Relaxed surfaces of AuAl15Ti8O40 (Pm)

Miller indices refer to the conventional cell with roughly a = 9.4 Å, b = 7.2 Å, c = 9.7 Å, beta = 89.8°. A slab's termination, or an adsorbate's site, needn't be the most stable one. Unless it was free, the lattice is the bulk crystal's, which may come from another functional.

A (101) slab (30 Al, 2 Au, 80 O and 16 Ti atoms), relaxed in r2SCAN with the first 46 atoms held:
128
Lattice="7.1815 0 0 0 13.5152 0 0 0 28.3969" pbc="T T F"
O 0 1.976 11.637
O 0 5.86 11.786
O 1.873 13.276 11.852
O 5.308 13.276 11.852
Al 3.591 7.608 12.218
Al 0 7.589 12.311
O 0 9.588 12.544
O 3.591 9.57 12.51
O 1.812 7.833 12.633
O 5.37 7.833 12.633
Al 1.809 9.771 12.948
Al 5.372 9.771 12.948
O 3.591 4.053 13.179
O 0 3.92 13.29
O 1.821 1.863 13.367
O 5.361 1.863 13.367
Al 0 2.128 13.653
Al 3.591 2.214 13.687
Ti 1.829 13.233 13.655
Ti 5.352 13.233 13.655
O 1.841 11.401 13.766
O 5.341 11.401 13.766
O 0 0.258 13.899
O 3.591 0.291 14.176
O 3.591 6.792 14.22
O 0 6.964 14.226
Al 3.591 4.821 14.842
Ti 1.796 7.352 14.756
Ti 5.385 7.352 14.756
O 1.833 9.191 14.773
O 5.348 9.191 14.773
Al 0 4.686 14.918
O 1.763 5.198 15.101
O 5.418 5.198 15.101
O 0 2.852 15.443
O 3.591 2.97 15.376
Al 1.842 10.804 15.592
Al 5.34 10.804 15.592
O 0 11.012 15.888
O 1.929 12.762 15.915
O 5.253 12.762 15.915
O 3.591 10.985 16.094
Au 0 12.975 16.319
Al 3.591 12.971 16.538
O 1.782 7.309 16.582
O 5.399 7.309 16.582
O 0 0.378 7.481
O 3.591 0.36 7.47
O 1.827 2.771 7.827
O 5.354 2.771 7.827
Ti 1.8 1.01 7.955
Ti 5.382 1.01 7.955
Al 0 12.074 8.207
Al 3.591 12.064 8.19
O 1.792 12.29 8.228
O 5.389 12.29 8.228
O 3.591 10.249 8.435
O 0 10.258 8.454
O 0 4.517 8.799
Al 1.825 4.187 8.903
Al 5.356 4.187 8.903
O 1.972 6.082 8.972
O 5.209 6.082 8.972
Au 0 6.472 9.206
O 3.591 4.325 9.284
O 1.793 0.885 9.742
O 5.389 0.885 9.742
Al 3.591 6.451 9.668
O 3.591 12.241 10.021
O 0 12.261 10.053
Ti 0 9.989 10.178
Ti 3.591 9.982 10.161
Al 1.803 12.476 10.248
Al 5.379 12.476 10.248
O 3.591 8.118 10.323
O 0 8.136 10.371
O 1.73 3.659 10.768
O 5.452 3.659 10.768
O 1.8 10.549 10.763
O 5.381 10.549 10.763
Ti 3.591 4.068 11.339
Al 1.784 1.604 11.409
Al 5.398 1.604 11.409
O 3.591 5.925 11.415
Ti 0 4.16 11.504
O 3.591 2.047 11.595
O 0 5.047 16.835
O 3.591 5.084 16.793
Al 1.798 5.487 17.051
Al 5.383 5.487 17.051
O 3.591 1.144 17.225
Ti 0 2.991 17.244
Ti 3.591 2.994 17.189
O 0 1.142 17.37
O 1.8 3.5 17.739
O 5.381 3.5 17.739
O 1.754 10.099 17.887
O 5.428 10.099 17.887
Al 1.781 8.111 18.228
Al 5.401 8.111 18.228
O 3.591 8.352 18.441
O 3.591 12.496 18.358
O 0 8.296 18.51
Ti 3.591 10.601 18.463
O 1.811 6.156 18.722
O 5.371 6.156 18.722
Ti 0 10.655 18.72
Al 3.591 0.699 19.045
O 0 12.417 18.957
Al 0 0.664 19.166
O 0 2.636 19.342
O 3.591 2.666 19.282
O 1.826 0.992 19.622
O 5.356 0.992 19.622
Al 1.807 2.85 19.617
Al 5.375 2.85 19.617
O 3.591 10.251 20.163
O 1.811 8.184 20.278
O 5.371 8.184 20.278
Al 3.591 8.427 20.312
Al 0 8.36 20.36
O 0 10.144 20.383
Ti 1.808 6.001 20.516
Ti 5.374 6.001 20.516
O 1.806 4.245 20.696
O 5.375 4.245 20.696
O 0 6.595 21.024
O 3.591 6.609 21.02

A (101) slab (30 Al, 2 Au, 80 O and 16 Ti atoms), relaxed in r2SCAN with the first 48 atoms held:
128
Lattice="7.1815 0 0 0 13.5152 0 0 0 28.5623" pbc="T T F"
O 1.763 5.198 11.672
O 5.418 5.198 11.672
O 3.591 2.97 11.947
O 0 2.852 12.014
Al 1.842 10.804 12.163
Al 5.34 10.804 12.163
O 0 11.012 12.459
O 1.929 12.762 12.487
O 5.253 12.762 12.487
O 3.591 10.985 12.666
Au 0 12.975 12.89
Al 3.591 12.971 13.11
O 1.782 7.309 13.153
O 5.399 7.309 13.153
O 0 5.045 13.434
O 3.591 5.077 13.367
Al 1.807 5.463 13.634
Al 5.374 5.463 13.634
O 3.591 1.11 13.823
Ti 3.591 2.95 13.789
Ti 0 2.969 13.847
O 0 1.125 13.954
O 1.767 10.107 14.22
O 5.414 10.107 14.22
O 1.809 3.479 14.342
O 5.372 3.479 14.342
Al 1.79 8.084 14.827
Al 5.391 8.084 14.827
Ti 3.591 10.539 14.779
O 3.591 12.409 14.849
Ti 0 10.595 14.914
O 3.591 8.486 15.02
O 0 8.424 15.079
O 0 12.308 15.228
O 1.873 6.209 15.294
O 5.308 6.209 15.294
Al 3.591 0.541 15.66
Al 0 0.521 15.753
O 0 2.52 15.986
O 3.591 2.503 15.951
O 1.812 0.766 16.074
O 5.37 0.766 16.074
Al 1.809 2.704 16.39
Al 5.372 2.704 16.39
O 3.591 10.501 16.621
O 0 10.368 16.731
O 1.821 8.311 16.809
O 5.361 8.311 16.809
O 1.79 3.716 7.508
O 5.392 3.716 7.508
O 0 6.059 7.923
O 3.591 6.073 7.88
Ti 0 4.291 8.026
Ti 3.591 4.304 8
Al 1.798 1.873 8.143
Al 5.383 1.873 8.143
O 0 2.089 8.139
O 3.591 2.116 8.151
O 1.848 0.038 8.252
O 5.334 0.038 8.252
Al 3.591 7.482 8.949
Al 0 7.491 8.966
O 0 9.366 9.032
O 3.591 9.356 9.012
O 1.8 7.697 9.26
O 5.382 7.697 9.26
Al 1.803 9.644 9.573
Al 5.378 9.644 9.573
O 0 4.056 9.827
O 3.591 4.108 9.792
Ti 1.817 13.202 9.949
Ti 5.364 13.202 9.949
O 1.798 1.976 9.999
O 5.383 1.976 9.999
O 1.837 11.338 10.234
O 5.345 11.338 10.234
Al 0 2.155 10.273
Al 3.591 2.188 10.279
O 0 0.255 10.368
O 3.591 0.277 10.542
O 3.591 6.779 10.818
O 0 6.851 10.806
Ti 1.788 7.308 11.341
Ti 5.393 7.308 11.341
Al 3.591 4.799 11.447
O 1.819 9.155 11.371
O 5.363 9.155 11.371
Al 0 4.709 11.491
Ti 1.792 6.208 17.097
Ti 5.389 6.208 17.097
Al 0 8.603 17.112
Al 3.591 8.711 17.105
O 1.819 4.385 17.171
O 5.363 4.385 17.171
O 0 6.71 17.438
O 3.591 6.688 17.784
O 0 13.34 17.782
O 3.591 13.28 17.773
Al 0 11.296 18.249
Al 3.591 11.335 18.224
O 1.819 2.195 18.264
O 5.363 2.195 18.264
Ti 1.801 0.336 18.385
Ti 5.38 0.336 18.385
O 1.785 11.571 18.446
O 5.396 11.571 18.446
O 0 9.28 18.829
O 3.591 9.415 18.766
Al 1.853 3.862 18.949
Al 5.328 3.862 18.949
O 0 3.991 19.444
O 3.591 4.096 19.506
O 1.861 5.734 19.453
O 5.321 5.734 19.453
Al 3.591 6.072 19.673
O 1.791 0.032 20.104
O 5.39 0.032 20.104
Au 0 5.872 20.106
O 0 11.505 20.243
O 3.591 11.531 20.226
Al 1.804 11.738 20.295
Al 5.377 11.738 20.295
Ti 0 9.344 20.606
Ti 3.591 9.298 20.558
O 3.591 7.528 20.699
O 0 7.634 20.971
O 1.822 9.972 21.056
O 5.36 9.972 21.056

A (10-1) slab (30 Al, 2 Au, 80 O and 16 Ti atoms), relaxed in r2SCAN with the first 48 atoms held:
128
Lattice="7.1815 0 0 0 13.7549 0 0 0 28.4556" pbc="T T F"
O 3.591 8.675 11.622
O 0 8.882 11.64
O 1.841 11.019 11.934
O 5.341 11.019 11.934
Al 0 2.993 12.028
Al 3.591 3.075 12.159
O 0 1.067 12.474
O 3.591 1.135 12.502
O 1.763 2.834 12.548
O 5.418 2.834 12.548
Al 1.807 0.885 12.901
Al 5.374 0.885 12.901
O 0 6.175 13.059
O 3.591 6.558 13.143
O 1.929 8.933 13.39
O 5.253 8.933 13.39
Al 3.591 8.321 13.626
Au 0 8.54 13.621
O 1.873 13.016 13.721
O 5.308 13.016 13.721
Ti 1.829 11.213 13.759
Ti 5.352 11.213 13.759
O 3.591 3.785 14.101
O 0 3.787 14.273
O 0 10.994 14.309
O 3.591 10.718 14.355
O 1.782 1.449 14.723
O 5.399 1.449 14.723
Ti 1.796 3.275 14.684
Ti 5.385 3.275 14.684
Al 0 5.728 14.81
Al 3.591 5.822 14.826
O 1.812 5.418 15.069
O 5.37 5.418 15.069
O 0 7.552 15.332
O 3.591 7.682 15.312
Al 1.79 13.566 15.573
Al 5.391 13.566 15.573
O 1.821 11.597 15.889
O 5.361 11.597 15.889
O 0 13.33 15.923
O 3.591 13.392 15.983
Al 0 11.323 16.166
Al 3.591 11.293 16.254
O 1.833 3.34 16.522
O 5.348 3.34 16.522
O 0 5.585 16.818
O 3.591 5.619 16.798
O 0 10.324 7.548
O 3.591 10.329 7.54
O 1.801 7.915 7.923
O 5.38 7.915 7.923
Ti 1.8 9.685 8.021
Ti 5.382 9.685 8.021
Al 0 12.155 8.248
O 1.796 11.949 8.273
O 5.385 11.949 8.273
Al 3.591 12.179 8.251
O 0 0.224 8.411
O 3.591 0.257 8.431
O 1.824 4.529 8.942
O 5.357 4.529 8.942
Al 1.785 6.438 8.937
Al 5.396 6.438 8.937
O 0 6.16 9.159
O 3.591 6.236 9.249
Al 0 4.207 9.433
Al 3.591 4.229 9.529
O 1.802 9.878 9.799
O 5.38 9.878 9.799
Ti 0 0.605 10.11
Ti 3.591 0.656 10.127
O 0 2.47 10.131
O 0 12.047 10.101
O 3.591 12.049 10.086
O 3.591 2.528 10.224
Al 1.802 11.841 10.319
Al 5.38 11.841 10.319
O 1.805 0.06 10.741
O 5.377 0.06 10.741
O 1.766 7.061 10.815
O 5.416 7.061 10.815
O 0 4.611 11.193
O 3.591 4.724 11.324
Ti 3.591 6.569 11.3
Ti 0 6.431 11.358
Al 1.841 9.213 11.451
Al 5.34 9.213 11.451
Al 1.798 5.145 17.028
Al 5.384 5.145 17.028
O 0 9.598 16.97
O 3.591 9.578 17.035
Ti 0 7.74 17.144
Ti 3.591 7.733 17.123
O 1.817 0.498 17.632
O 5.364 0.498 17.632
O 1.797 7.235 17.659
O 5.384 7.235 17.659
O 0 2.131 18.144
Al 1.768 2.51 18.111
Al 5.414 2.51 18.111
O 0 11.848 18.12
O 3.591 11.775 18.11
Ti 0 0.006 18.237
Ti 3.591 13.625 18.171
O 3.591 2.208 18.433
O 1.774 4.392 18.691
O 5.408 4.392 18.691
Al 3.591 10.098 18.82
Al 0 10.153 18.77
O 0 8.202 19.15
O 3.591 8.159 19.208
O 1.795 9.841 19.351
O 5.386 9.841 19.351
Al 1.787 7.962 19.474
Al 5.394 7.962 19.474
O 3.591 0.073 19.937
O 0 0.282 20.004
Al 3.591 1.798 20.209
O 1.962 2.422 20.461
O 5.22 2.422 20.461
Ti 1.834 4.753 20.478
Ti 5.347 4.753 20.478
O 1.706 6.515 20.489
O 5.475 6.515 20.489
Au 0 2.151 20.724
O 3.591 4.485 21.016
O 0 4.15 21.123
